Relaxed structures from a DFT study of interstitial H in amorphous In-Zn oxide (In:Zn = 1:3)

They can include metastable forms and reference structures, such as a clean host or a free molecule. Learned potentials proposed many of the starting structures, and made any amorphous part.

A periodic cell (HIn18O81Zn54, charge +1), relaxed in r2SCAN:
154
Lattice="12.3486 0 0 0 12.3486 0 0 0 12.3486" pbc="T T T"
O 6.07 6.859 0.143
O 7.306 10.873 0.109
In 0.004 11.614 0.154
In 5.726 1.86 0.312
O 3.482 5.207 0.251
In 7.108 8.725 0.295
O 7.846 1.362 0.55
O 3.488 2.488 0.466
O 1.038 7.391 0.492
In 11.485 2.253 0.559
O 11.47 9.856 0.59
O 4.528 12.328 0.55
O 0.938 1.062 0.842
O 9.011 7.991 1.018
Zn 12.335 5.847 1.242
Zn 4.537 6.505 1.246
O 0.419 3.924 1.313
O 8.04 5.174 1.595
O 3.45 8.128 1.587
Zn 9.922 9.664 1.635
Zn 4.052 3.93 1.704
Zn 9.655 4.094 1.793
Zn 7.047 11.225 2.057
Zn 8.943 1.084 2.212
O 5.741 2.912 2.157
Zn 1.519 8.216 2.155
O 9.011 11.429 2.217
O 10.414 2.356 2.343
In 1.607 2.486 2.409
O 6.657 9.235 2.397
Zn 3.99 12.047 2.372
Zn 8.966 6.716 2.569
Zn 6.663 4.493 2.707
O 0.199 6.794 3.077
In 4.773 8.693 3.084
O 5.03 5.885 3.156
O 5.862 12.239 3.16
O 2.63 0.808 3.293
O 10.202 5.23 3.292
O 0.957 9.574 3.336
O 11.781 12.268 3.311
O 3.162 3.624 3.378
Zn 6.522 1.682 3.506
O 3.796 10.486 3.515
O 10.037 9.293 3.561
Zn 1.163 11.632 3.755
Zn 8.038 9.159 3.931
Zn 10.228 11.289 3.871
O 8.339 1.613 3.972
Zn 11.326 1.682 3.966
In 12.194 5.016 4.146
O 0.465 2.979 4.196
O 8.095 7.265 4.258
In 11.776 8.373 4.372
Zn 3.738 2.059 4.452
O 7.332 4.593 4.545
Zn 6.386 6.393 4.52
Zn 3.581 5.183 4.564
Zn 5.249 11.146 4.686
Zn 2.443 9.414 4.783
O 3.973 8.112 4.906
Zn 9.239 4.577 4.963
O 5.576 2.077 5.172
O 6.693 9.914 5.229
O 1.713 5.245 5.315
O 1.723 11.151 5.559
O 9.681 11.209 5.735
Zn 8.792 1.441 5.798
O 10.797 1.537 5.821
Zn 1.504 3.315 5.903
O 10.986 4.768 5.906
O 0.974 8.483 5.874
O 10.468 7.788 6.005
O 2.922 2.036 6.246
In 6.557 3.65 6.216
O 4.563 4.566 6.249
Zn 5.375 8.695 6.185
O 6.339 6.973 6.361
Zn 8.322 7.504 6.379
Zn 2.768 0.088 6.531
Zn 5.698 0.717 6.525
Zn 1.555 6.79 6.507
Zn 7.86 10.876 6.516
O 4.572 11.521 6.5
O 8.703 3.312 6.676
Zn 10.194 9.504 6.805
Zn 10.904 12.272 6.944
O 7.599 0.417 7.015
Zn 0.892 10.198 7.031
In 11.064 3.091 7.241
Zn 10.737 6.236 7.289
Zn 3.937 3.099 7.579
O 8.381 9.284 7.574
In 4.963 6.113 7.689
O 0.865 3.279 7.81
O 11.46 10.584 7.772
O 8.825 6.302 7.857
O 2.882 6.38 7.934
O 0.175 6.436 8.028
O 4.687 8.731 7.987
O 5.231 1.661 8.154
O 6.546 4.267 8.21
O 1.767 12.221 8.162
Zn 4.975 10.601 8.264
O 11.108 1.263 8.44
Zn 1.516 5.038 8.633
O 1.509 9.285 8.715
In 8.568 4.295 8.752
Zn 3.059 8.13 8.83
O 10.647 4.351 8.882
Zn 0.023 8.036 8.966
In 7.124 0.874 9.079
In 0.764 1.421 9.063
O 3.84 3.986 9.344
Zn 7.716 6.99 9.343
O 6.598 11.145 9.263
Zn 8.166 9.962 9.437
Zn 4.084 1.015 9.575
O 5.81 6.399 9.583
Zn 11.011 10.575 9.732
O 8.586 2.216 9.765
O 3.951 11.373 9.778
In 1.927 10.955 9.897
Zn 5.677 4.332 9.969
Zn 10.181 0.927 10.103
O 9.288 11.476 10.107
O 11.16 8.678 10.228
O 0.077 11.822 10.373
O 2.435 1.603 10.459
O 1.264 4.97 10.613
O 8.526 5.585 10.607
O 5.768 1.015 10.734
O 8.05 8.423 10.653
O 12.221 2.578 10.799
In 11.36 4.657 10.79
O 3.103 7.881 10.789
Zn 5.054 7.581 10.854
H 0.761 2.509 11.176
In 2.893 3.65 11.171
In 5.562 11.277 11.245
Zn 9.48 7.244 11.466
Zn 8.34 2.819 11.638
O 6.463 3.675 11.596
Zn 2.169 6.43 11.623
O 5.157 9.323 11.796
Zn 11.942 8.275 11.946
O 11.122 6.32 12.019
O 10.559 0.53 12.093
Zn 7.308 5.395 12.142
O 2.087 10.873 12.073
Zn 8.828 11.984 12.126
O 10.035 3.64 12.192
Zn 2.73 0.617 12.293
Zn 3.224 9.282 12.291

A periodic cell (HIn18O81Zn54, charge +1), relaxed in HSE06:
154
Lattice="12.3486 0 0 0 12.3486 0 0 0 12.3486" pbc="T T T"
O 7.308 10.866 0.097
In 0.011 11.614 0.119
O 6.07 6.868 0.151
In 5.732 1.86 0.302
O 3.487 5.205 0.258
In 7.111 8.727 0.286
O 3.521 2.492 0.428
O 7.845 1.352 0.543
O 1.029 7.375 0.501
O 4.529 12.333 0.546
In 11.488 2.24 0.555
O 11.483 9.871 0.597
O 0.932 1.05 0.855
O 9.001 7.989 1.022
Zn 12.332 5.833 1.245
O 0.415 3.904 1.321
Zn 4.536 6.505 1.263
O 8.04 5.154 1.597
O 3.452 8.139 1.58
Zn 9.934 9.656 1.64
Zn 4.045 3.904 1.7
Zn 9.659 4.077 1.793
Zn 7.048 11.23 2.041
O 5.744 2.899 2.148
Zn 8.951 1.072 2.206
Zn 1.518 8.2 2.157
O 9.009 11.419 2.223
O 10.424 2.338 2.332
In 1.575 2.479 2.434
O 6.647 9.24 2.382
Zn 4.001 12.083 2.377
Zn 8.947 6.695 2.576
Zn 6.654 4.484 2.711
In 4.76 8.753 3.049
O 5.031 5.853 3.148
O 0.179 6.777 3.092
O 5.87 12.242 3.159
O 2.623 0.822 3.292
O 10.2 5.208 3.299
O 0.96 9.553 3.346
O 3.139 3.616 3.364
O 11.784 12.269 3.38
Zn 6.526 1.682 3.516
O 3.788 10.516 3.508
O 10.05 9.288 3.565
Zn 1.168 11.62 3.773
Zn 8.03 9.156 3.917
Zn 10.224 11.28 3.877
O 8.347 1.622 3.964
Zn 11.31 1.685 3.985
O 0.449 2.988 4.202
In 12.182 5.013 4.16
O 8.081 7.272 4.259
In 11.78 8.365 4.369
Zn 3.734 2.073 4.454
O 7.326 4.6 4.546
Zn 6.374 6.395 4.52
Zn 3.575 5.166 4.552
Zn 5.25 11.15 4.683
Zn 2.447 9.406 4.782
O 4.004 8.136 4.861
Zn 9.238 4.556 4.965
O 5.579 2.101 5.176
O 6.696 9.923 5.223
O 1.708 5.241 5.307
O 1.734 11.138 5.577
O 9.671 11.226 5.744
Zn 8.781 1.451 5.8
O 10.782 1.56 5.843
Zn 1.495 3.316 5.907
O 10.991 4.763 5.917
O 0.977 8.462 5.862
O 10.477 7.805 5.999
O 2.92 2.045 6.242
In 6.557 3.675 6.21
Zn 5.378 8.695 6.173
O 4.566 4.575 6.253
O 6.324 6.967 6.366
Zn 8.308 7.51 6.393
Zn 2.77 0.088 6.537
Zn 5.691 0.748 6.535
Zn 1.547 6.772 6.513
Zn 7.853 10.889 6.514
O 4.586 11.542 6.494
O 8.692 3.329 6.669
Zn 10.178 9.521 6.797
Zn 10.91 12.278 6.943
O 7.586 0.431 7.023
Zn 0.89 10.157 7.016
In 11.065 3.098 7.257
Zn 10.738 6.252 7.268
Zn 3.944 3.104 7.577
O 8.374 9.293 7.573
In 4.954 6.116 7.687
O 0.856 3.284 7.813
O 11.473 10.581 7.754
O 8.83 6.301 7.858
O 2.885 6.387 7.934
O 0.169 6.437 8.035
O 4.686 8.753 7.97
O 5.217 1.666 8.172
O 6.558 4.257 8.204
O 1.812 12.274 8.193
Zn 4.977 10.616 8.265
O 11.129 1.267 8.441
Zn 1.509 5.046 8.648
In 8.569 4.301 8.745
O 1.53 9.299 8.714
Zn 3.077 8.138 8.83
O 10.634 4.326 8.907
Zn 0.056 8.041 8.973
In 7.099 0.886 9.077
In 0.769 1.442 9.066
Zn 7.709 6.98 9.35
O 6.6 11.162 9.27
O 3.837 3.987 9.351
Zn 8.16 9.965 9.443
Zn 4.069 1.005 9.588
O 5.799 6.399 9.567
Zn 11.031 10.565 9.718
O 8.574 2.197 9.754
O 3.955 11.367 9.79
In 1.932 10.973 9.881
Zn 5.679 4.328 9.956
Zn 10.179 0.917 10.087
O 9.31 11.458 10.108
O 11.195 8.68 10.231
O 0.086 11.823 10.358
O 2.422 1.626 10.466
O 1.266 4.964 10.624
O 8.507 5.576 10.608
O 5.766 1.008 10.738
O 8.049 8.415 10.654
O 12.231 2.579 10.811
In 11.362 4.641 10.799
O 3.112 7.869 10.787
Zn 5.059 7.57 10.865
H 0.774 2.495 11.169
In 2.898 3.659 11.17
In 5.564 11.281 11.248
Zn 9.463 7.214 11.482
Zn 8.342 2.807 11.626
O 6.467 3.667 11.586
Zn 2.178 6.428 11.64
O 5.169 9.329 11.788
O 11.122 6.304 12.012
Zn 11.936 8.278 11.96
O 2.083 10.872 12.047
O 10.57 0.526 12.087
Zn 8.829 11.982 12.105
O 10.043 3.624 12.189
Zn 7.288 5.384 12.152
Zn 2.729 0.632 12.292
Zn 3.232 9.285 12.266

A periodic cell (HIn18O81Zn54, charge -1), relaxed in r2SCAN:
154
Lattice="12.3486 0 0 0 12.3486 0 0 0 12.3486" pbc="T T T"
Zn 2.679 0.556 0.023
O 6.058 6.842 0.03
O 7.358 10.845 0.073
In 12.33 11.588 0.161
In 5.766 1.855 0.308
O 3.453 5.123 0.265
In 7.08 8.699 0.279
In 11.62 2.288 0.44
O 4.541 0.034 0.507
O 7.864 1.321 0.536
O 1.029 7.406 0.511
O 11.436 9.828 0.548
O 3.169 2.484 0.632
O 0.886 0.958 0.934
O 8.99 7.982 1.013
Zn 4.528 6.479 1.116
Zn 12.326 5.875 1.234
O 0.452 3.987 1.382
O 8.036 5.153 1.588
O 3.462 8.069 1.583
Zn 9.916 9.646 1.632
Zn 4.04 3.906 1.694
Zn 9.678 4.063 1.752
Zn 7.069 11.222 1.994
O 5.776 2.992 2.09
Zn 1.534 8.256 2.143
Zn 9.014 1.077 2.168
O 10.491 2.34 2.248
O 9.028 11.412 2.208
Zn 3.979 12.047 2.33
In 1.68 2.486 2.399
O 6.638 9.215 2.374
Zn 8.954 6.692 2.559
Zn 6.643 4.574 2.765
O 5.905 0.008 2.954
O 0.174 6.832 3.085
In 4.783 8.53 3.123
O 2.57 0.737 3.235
O 5.07 6.046 3.2
O 10.198 5.21 3.261
O 0.973 9.607 3.326
O 3.857 10.396 3.335
O 3.291 3.534 3.449
O 11.746 12.263 3.377
Zn 6.545 1.761 3.496
O 10.068 9.311 3.562
Zn 1.163 11.675 3.728
O 8.389 1.643 3.916
Zn 11.338 1.711 3.926
Zn 8.054 9.197 3.878
Zn 10.199 11.303 3.894
In 12.215 5.011 4.074
O 0.485 2.991 4.171
O 8.134 7.316 4.25
In 11.787 8.396 4.38
Zn 5.332 11.163 4.442
Zn 3.79 1.841 4.529
O 7.34 4.707 4.606
Zn 6.418 6.486 4.602
Zn 3.65 5.027 4.652
Zn 2.482 9.531 4.752
Zn 9.266 4.602 4.96
O 5.694 2.304 5.144
O 4.01 8.281 5.056
O 6.807 10.098 5.117
O 1.747 5.274 5.267
O 4.28 0.008 5.468
O 1.656 11.182 5.585
Zn 8.811 1.505 5.759
O 10.823 1.579 5.811
O 0.987 8.499 5.845
O 9.696 11.275 5.769
Zn 1.453 3.385 5.906
O 11.036 4.799 5.869
O 10.453 7.831 6.052
Zn 5.419 8.989 6.241
O 2.878 2.207 6.253
In 6.617 3.732 6.312
Zn 5.713 0.765 6.387
O 4.67 4.697 6.407
O 6.328 7.256 6.375
Zn 8.348 7.588 6.396
Zn 2.665 0.215 6.526
Zn 1.528 6.791 6.465
Zn 7.872 10.979 6.531
O 8.777 3.369 6.644
Zn 10.19 9.572 6.81
H 4.898 10.484 6.841
Zn 10.977 12.326 6.938
O 7.558 0.521 6.982
Zn 0.885 10.159 7.012
In 11.085 3.124 7.243
Zn 10.683 6.209 7.284
O 8.368 9.357 7.568
Zn 3.88 3.111 7.654
In 4.904 6.394 7.678
O 0.838 3.328 7.843
O 8.719 6.228 7.803
O 11.487 10.621 7.765
O 2.821 6.438 7.932
O 0.147 6.434 7.958
O 5.024 1.478 8.053
O 1.823 0.012 8.222
O 6.648 3.591 8.426
Zn 5.147 10.355 8.446
O 11.14 1.292 8.458
Zn 1.54 5.048 8.633
O 4.823 8.422 8.581
O 1.479 9.321 8.732
In 8.576 4.233 8.851
O 10.636 4.411 8.863
Zn 0.014 7.998 8.928
In 6.97 1.132 8.997
Zn 2.93 8.11 8.97
In 0.743 1.496 9.248
O 6.676 11.237 9.301
Zn 7.7 6.917 9.35
Zn 3.994 0.894 9.53
O 3.634 3.825 9.474
O 5.854 6.117 9.525
Zn 8.19 9.983 9.463
Zn 11.086 10.527 9.728
O 8.641 2.136 9.808
O 4.001 11.227 9.764
In 1.956 11.011 9.904
Zn 5.492 4.186 9.982
Zn 10.157 0.853 10.066
O 11.172 8.632 10.199
O 9.391 11.369 10.161
O 0.09 11.812 10.384
O 2.471 1.372 10.559
O 1.232 5.187 10.576
O 8.537 5.565 10.625
Zn 5.129 7.642 10.614
O 8.024 8.381 10.611
O 5.705 1.067 10.701
In 11.429 4.652 10.768
O 0.187 2.789 10.895
O 3.15 7.851 10.882
In 5.612 11.322 11.243
In 2.395 3.472 11.256
Zn 9.454 7.204 11.483
O 6.485 3.623 11.58
Zn 8.387 2.78 11.656
Zn 2.229 6.418 11.708
O 5.202 9.343 11.752
Zn 11.94 8.241 11.92
O 11.105 6.315 12.026
O 10.584 0.558 12.061
Zn 7.267 5.34 12.129
O 2.09 10.822 12.086
Zn 8.882 11.958 12.101
O 10.068 3.636 12.159
Zn 3.29 9.275 12.303

A periodic cell (HIn18O81Zn54, charge -1), relaxed in HSE06:
154
Lattice="12.3486 0 0 0 12.3486 0 0 0 12.3486" pbc="T T T"
Zn 2.659 0.576 0.018
O 6.061 6.84 0.136
O 7.348 10.84 0.075
In 12.331 11.578 0.109
In 5.836 1.827 0.302
O 3.491 5.14 0.273
In 7.102 8.699 0.283
In 11.622 2.266 0.43
O 4.533 0.077 0.512
O 7.905 1.327 0.515
O 1.027 7.395 0.506
O 11.454 9.833 0.548
O 3.06 2.507 0.638
O 0.855 0.92 0.937
O 8.993 7.963 1.027
Zn 12.316 5.867 1.23
Zn 4.526 6.452 1.248
O 0.416 3.974 1.387
O 8.043 5.104 1.593
O 3.457 8.083 1.6
Zn 9.945 9.624 1.639
Zn 4.031 3.855 1.676
Zn 9.696 4.031 1.748
Zn 7.091 11.214 2.003
O 5.766 2.947 2.072
Zn 9.032 1.061 2.169
O 10.508 2.312 2.237
Zn 1.52 8.223 2.155
O 9.046 11.4 2.196
In 1.647 2.492 2.404
O 6.647 9.215 2.353
Zn 3.995 12.118 2.352
Zn 8.946 6.649 2.563
Zn 6.636 4.529 2.76
O 5.924 12.344 2.965
O 0.153 6.815 3.093
In 4.783 8.65 3.083
O 2.55 0.765 3.235
O 5.067 5.963 3.198
O 10.207 5.177 3.261
O 0.97 9.583 3.336
O 3.837 10.46 3.332
O 3.267 3.526 3.435
Zn 6.553 1.742 3.517
O 11.752 12.263 3.458
O 10.083 9.301 3.566
Zn 1.175 11.671 3.734
O 8.401 1.639 3.915
Zn 11.331 1.714 3.948
Zn 8.062 9.168 3.87
Zn 10.201 11.287 3.898
In 12.199 5.005 4.092
O 0.474 3 4.18
O 8.134 7.297 4.236
In 11.795 8.386 4.385
Zn 3.779 1.875 4.545
Zn 5.32 11.18 4.478
O 7.35 4.695 4.582
Zn 3.629 5.032 4.622
Zn 6.41 6.48 4.568
Zn 2.475 9.514 4.75
Zn 9.263 4.575 4.957
O 4.038 8.301 4.981
O 6.786 10.051 5.08
O 5.708 2.321 5.153
O 1.722 5.277 5.258
O 4.284 0.06 5.468
O 1.679 11.167 5.587
Zn 8.782 1.502 5.775
O 10.793 1.601 5.833
O 0.992 8.48 5.847
O 9.672 11.276 5.767
Zn 1.458 3.391 5.914
O 11.02 4.79 5.883
O 10.462 7.843 6.032
O 2.888 2.224 6.287
In 6.593 3.785 6.284
Zn 5.389 8.931 6.27
Zn 5.693 0.815 6.433
O 4.624 4.708 6.371
O 6.341 7.172 6.362
Zn 8.329 7.572 6.414
Zn 2.657 0.224 6.512
Zn 1.53 6.775 6.486
Zn 7.838 10.939 6.488
O 8.736 3.364 6.663
Zn 10.171 9.579 6.794
H 5.178 10.653 6.815
Zn 10.964 12.328 6.926
O 7.548 0.474 6.992
Zn 0.894 10.148 7.005
In 11.075 3.125 7.26
Zn 10.693 6.236 7.266
O 8.362 9.347 7.565
Zn 3.916 3.147 7.662
In 4.916 6.354 7.682
O 11.491 10.618 7.733
O 0.819 3.331 7.845
O 8.764 6.271 7.848
O 2.825 6.398 7.945
O 0.139 6.443 7.979
O 5.146 1.568 8.127
O 1.832 0.032 8.217
O 4.729 8.487 8.226
O 6.578 3.987 8.345
Zn 5.14 10.398 8.43
O 11.155 1.293 8.457
Zn 1.518 5.052 8.648
O 1.512 9.337 8.728
In 8.559 4.255 8.807
O 10.612 4.366 8.893
Zn 0.048 8.027 8.927
Zn 2.969 8.107 8.928
In 7.036 0.93 9.036
In 0.755 1.501 9.235
Zn 7.674 6.908 9.376
O 6.683 11.163 9.371
O 3.641 3.82 9.502
Zn 8.218 9.939 9.47
Zn 4.056 0.941 9.564
O 5.779 6.259 9.586
O 8.584 2.141 9.748
Zn 11.094 10.553 9.694
O 4.016 11.255 9.764
In 1.974 11.034 9.877
Zn 5.488 4.247 9.992
Zn 10.159 0.884 10.053
O 9.381 11.395 10.12
O 11.207 8.67 10.188
O 0.108 11.818 10.357
O 2.488 1.381 10.543
O 1.229 5.172 10.595
O 8.486 5.542 10.637
O 8.038 8.365 10.645
O 5.764 1.011 10.725
In 11.435 4.627 10.769
Zn 5.075 7.555 10.82
O 0.193 2.774 10.89
O 3.135 7.856 10.851
In 2.381 3.467 11.246
In 5.581 11.293 11.279
Zn 9.428 7.142 11.514
Zn 8.391 2.794 11.606
O 6.47 3.612 11.572
Zn 2.246 6.406 11.721
O 5.189 9.323 11.785
Zn 11.935 8.24 11.91
O 10.588 0.554 12.025
O 11.111 6.301 11.999
O 2.092 10.826 12.048
O 10.08 3.615 12.142
Zn 8.876 11.954 12.075
Zn 7.238 5.322 12.16
Zn 3.254 9.267 12.3

A periodic cell (HIn18O81Zn54, charge -1), relaxed in r2SCAN:
154
Lattice="12.3486 0 0 0 12.3486 0 0 0 12.3486" pbc="T T T"
Zn 2.716 0.564 0.079
O 6.069 6.841 0.076
O 7.347 10.871 0.132
In 12.329 11.621 0.198
In 5.738 1.888 0.309
O 3.473 5.181 0.268
In 7.121 8.711 0.252
In 11.606 2.294 0.425
O 7.845 1.35 0.536
O 1.077 7.425 0.521
O 4.555 0.022 0.647
O 11.531 9.823 0.634
O 3.194 2.52 0.674
O 0.905 0.993 0.959
O 9.037 7.994 0.998
Zn 0.018 5.887 1.226
Zn 4.533 6.512 1.194
O 0.46 4.003 1.35
O 8.035 5.129 1.566
O 3.498 8.163 1.633
Zn 9.938 9.682 1.617
Zn 4.055 3.953 1.706
Zn 9.68 4.055 1.721
Zn 1.526 8.325 2.131
Zn 7.069 11.178 2.078
Zn 8.985 1.096 2.179
O 10.474 2.343 2.225
O 5.74 2.914 2.156
O 9.024 11.424 2.199
O 6.683 9.162 2.327
In 1.667 2.512 2.396
Zn 9.004 6.65 2.496
Zn 3.996 12.031 2.492
Zn 6.668 4.496 2.729
O 0.169 6.892 3.096
O 5.103 6.005 3.166
In 4.887 8.549 3.159
O 5.898 12.226 3.164
O 2.582 0.769 3.346
O 10.198 5.166 3.253
O 11.688 12.284 3.259
O 3.235 3.65 3.434
O 1.032 9.669 3.395
O 10.123 9.339 3.547
Zn 6.537 1.681 3.557
O 3.883 10.402 3.623
Zn 8.177 9.045 3.815
Zn 1.063 11.722 3.834
Zn 11.327 1.734 3.899
Zn 10.15 11.347 3.906
O 8.382 1.623 3.952
In 12.182 5.047 4.075
O 0.477 3.03 4.158
O 8.22 7.161 4.228
In 11.799 8.434 4.415
Zn 3.697 2.042 4.516
O 7.287 4.522 4.592
Zn 3.639 5.164 4.633
Zn 6.488 6.356 4.588
Zn 2.538 9.287 4.668
Zn 5.425 11.075 4.672
Zn 9.23 4.52 4.965
O 4.055 8.068 5.016
O 6.931 9.835 4.998
O 5.543 2.027 5.199
O 1.719 5.351 5.256
H 3.793 12.33 5.615
Zn 8.839 1.302 5.806
O 10.825 1.607 5.772
O 9.628 11.386 5.77
O 0.873 11.701 5.827
Zn 1.397 3.484 5.927
O 11.011 4.804 5.875
O 1.106 8.589 5.853
O 10.502 7.923 6.071
O 2.819 2.287 6.248
Zn 5.476 8.873 6.234
In 6.565 3.507 6.295
O 4.661 4.633 6.357
O 6.405 7.108 6.35
Zn 8.368 7.594 6.387
Zn 2.425 0.349 6.499
Zn 5.332 0.521 6.482
Zn 1.538 6.824 6.503
Zn 7.672 10.964 6.521
O 8.749 3.337 6.667
O 5.403 10.894 6.682
Zn 11.335 12.288 6.72
Zn 10.085 9.69 6.797
O 7.433 0.56 6.971
Zn 0.867 10.164 7.03
In 11.059 3.094 7.249
Zn 10.703 6.231 7.268
In 4.922 6.34 7.619
O 8.306 9.366 7.573
Zn 3.825 3.155 7.682
O 8.775 6.274 7.817
O 11.455 10.569 7.806
O 0.823 3.368 7.859
O 2.843 6.416 7.936
O 0.157 6.496 7.956
O 4.955 1.518 8.07
O 4.747 8.532 8.144
O 2.018 0.128 8.356
O 11.207 1.245 8.417
O 6.592 3.678 8.413
Zn 5.166 10.389 8.538
Zn 1.541 5.065 8.66
O 1.505 9.34 8.724
In 8.557 4.253 8.788
O 10.625 4.397 8.862
Zn 2.996 8.14 8.891
Zn 12.341 8.059 8.934
In 6.914 1.118 8.984
In 0.74 1.508 9.314
Zn 7.71 6.955 9.328
O 6.69 11.275 9.41
Zn 3.89 0.862 9.505
O 3.607 3.883 9.495
O 5.819 6.23 9.516
Zn 8.193 10.016 9.454
Zn 11.079 10.547 9.738
O 8.604 2.133 9.773
O 4.001 11.207 9.862
Zn 10.118 0.839 9.973
Zn 5.471 4.23 9.986
In 1.962 10.988 9.955
O 11.167 8.641 10.248
O 9.391 11.368 10.206
O 0.113 11.803 10.409
O 1.224 5.221 10.595
O 8.533 5.592 10.597
O 8.043 8.404 10.607
O 5.637 1.089 10.722
O 2.465 1.42 10.654
In 11.409 4.671 10.762
Zn 5.114 7.555 10.757
O 3.172 7.899 10.821
O 0.182 2.828 10.909
In 2.385 3.503 11.297
In 5.614 11.358 11.314
Zn 9.498 7.243 11.434
Zn 8.372 2.78 11.619
O 6.463 3.655 11.582
Zn 2.257 6.46 11.672
O 5.23 9.331 11.729
O 10.593 0.569 12.036
O 11.122 6.328 12.039
Zn 11.964 8.255 11.951
O 10.05 3.642 12.133
Zn 7.294 5.357 12.108
O 2.104 10.832 12.14
Zn 8.869 11.993 12.118
Zn 3.329 9.306 12.302

A periodic cell (HIn18O81Zn54, charge -1), relaxed in HSE06:
154
Lattice="12.3486 0 0 0 12.3486 0 0 0 12.3486" pbc="T T T"
Zn 2.698 0.59 0.076
O 6.068 6.853 0.122
O 7.341 10.869 0.119
In 12.332 11.617 0.146
In 5.806 1.854 0.303
O 3.493 5.183 0.282
In 7.125 8.716 0.255
In 11.607 2.28 0.425
O 7.883 1.349 0.518
O 1.056 7.415 0.522
O 4.549 0.059 0.639
O 11.526 9.841 0.614
O 3.092 2.54 0.69
O 0.875 0.965 0.965
O 9.021 7.978 1.017
Zn 12.342 5.884 1.221
Zn 4.532 6.504 1.252
O 0.412 3.999 1.382
O 8.032 5.095 1.571
O 3.482 8.166 1.643
Zn 9.956 9.66 1.624
Zn 4.051 3.91 1.701
Zn 9.688 4.037 1.722
O 5.742 2.884 2.13
Zn 1.505 8.295 2.141
Zn 7.08 11.184 2.07
Zn 9.007 1.075 2.179
O 10.481 2.328 2.219
O 9.028 11.409 2.189
O 6.682 9.176 2.318
In 1.642 2.518 2.402
Zn 8.973 6.619 2.517
Zn 3.997 12.082 2.491
Zn 6.648 4.48 2.735
O 0.142 6.876 3.109
In 4.872 8.65 3.115
O 5.104 5.932 3.161
O 5.9 12.227 3.158
O 2.561 0.783 3.339
O 10.192 5.146 3.263
O 11.68 12.289 3.311
O 3.225 3.622 3.431
O 1.019 9.649 3.401
Zn 6.542 1.674 3.57
O 10.123 9.325 3.552
O 3.854 10.447 3.609
Zn 8.166 9.042 3.822
Zn 1.062 11.724 3.833
O 8.388 1.604 3.949
Zn 11.32 1.74 3.916
Zn 10.146 11.33 3.904
In 12.167 5.037 4.081
O 0.469 3.035 4.165
O 8.195 7.166 4.234
In 11.801 8.425 4.414
Zn 3.693 2.033 4.534
O 7.288 4.528 4.59
Zn 3.629 5.138 4.616
Zn 6.46 6.362 4.585
Zn 2.534 9.279 4.658
Zn 5.394 11.097 4.679
O 4.088 8.099 4.945
Zn 9.227 4.5 4.971
O 6.904 9.841 4.989
O 5.561 2.049 5.211
O 1.704 5.353 5.242
H 3.821 0.038 5.586
Zn 8.835 1.31 5.813
O 10.82 1.62 5.796
O 1.113 8.572 5.845
O 9.63 11.377 5.768
O 0.904 11.699 5.831
Zn 1.401 3.493 5.929
O 11.009 4.794 5.886
O 10.516 7.926 6.057
Zn 5.473 8.864 6.217
O 2.83 2.307 6.269
In 6.554 3.551 6.286
O 4.641 4.655 6.338
O 6.393 7.09 6.359
Zn 8.349 7.584 6.412
Zn 2.43 0.37 6.499
Zn 5.374 0.56 6.517
Zn 1.545 6.809 6.509
Zn 7.677 10.945 6.502
O 8.729 3.33 6.671
O 5.385 10.926 6.673
Zn 11.343 12.287 6.707
Zn 10.088 9.687 6.789
O 7.459 0.527 6.994
Zn 0.876 10.152 7.011
Zn 10.716 6.248 7.249
In 11.067 3.097 7.265
In 4.945 6.315 7.643
O 8.313 9.359 7.566
Zn 3.861 3.176 7.684
O 8.802 6.294 7.844
O 11.469 10.566 7.781
O 0.817 3.377 7.861
O 2.859 6.406 7.935
O 0.161 6.502 7.967
O 5.042 1.569 8.113
O 4.736 8.531 8.098
O 6.559 3.936 8.34
O 2.06 0.168 8.365
O 11.236 1.256 8.423
Zn 5.153 10.377 8.517
Zn 1.541 5.075 8.672
O 1.548 9.362 8.707
In 8.55 4.265 8.758
O 10.607 4.36 8.887
Zn 0.032 8.087 8.919
Zn 3.016 8.128 8.891
In 6.96 0.979 9.011
In 0.761 1.522 9.312
Zn 7.693 6.933 9.356
O 6.685 11.208 9.427
Zn 3.925 0.877 9.509
O 3.612 3.882 9.508
Zn 8.211 9.979 9.462
O 5.79 6.282 9.555
O 8.566 2.133 9.734
Zn 11.09 10.572 9.712
In 1.978 11.009 9.93
O 4.011 11.215 9.855
Zn 10.13 0.865 9.962
Zn 5.477 4.251 9.985
O 11.22 8.683 10.226
O 9.387 11.389 10.165
O 0.135 11.819 10.379
O 2.487 1.44 10.646
O 1.226 5.206 10.609
O 8.494 5.562 10.613
O 8.054 8.386 10.632
O 5.686 1.042 10.733
In 11.42 4.648 10.763
Zn 5.09 7.551 10.824
O 3.153 7.894 10.825
O 0.191 2.818 10.916
In 2.388 3.506 11.291
In 5.592 11.334 11.325
Zn 9.454 7.172 11.484
Zn 8.383 2.792 11.585
O 6.455 3.633 11.576
Zn 2.26 6.446 11.698
O 5.214 9.333 11.774
Zn 11.952 8.259 11.936
O 10.6 0.569 12.005
O 11.122 6.319 12.007
O 10.064 3.629 12.125
Zn 7.251 5.341 12.132
O 2.099 10.84 12.105
Zn 8.868 11.989 12.086
Zn 3.295 9.298 12.299
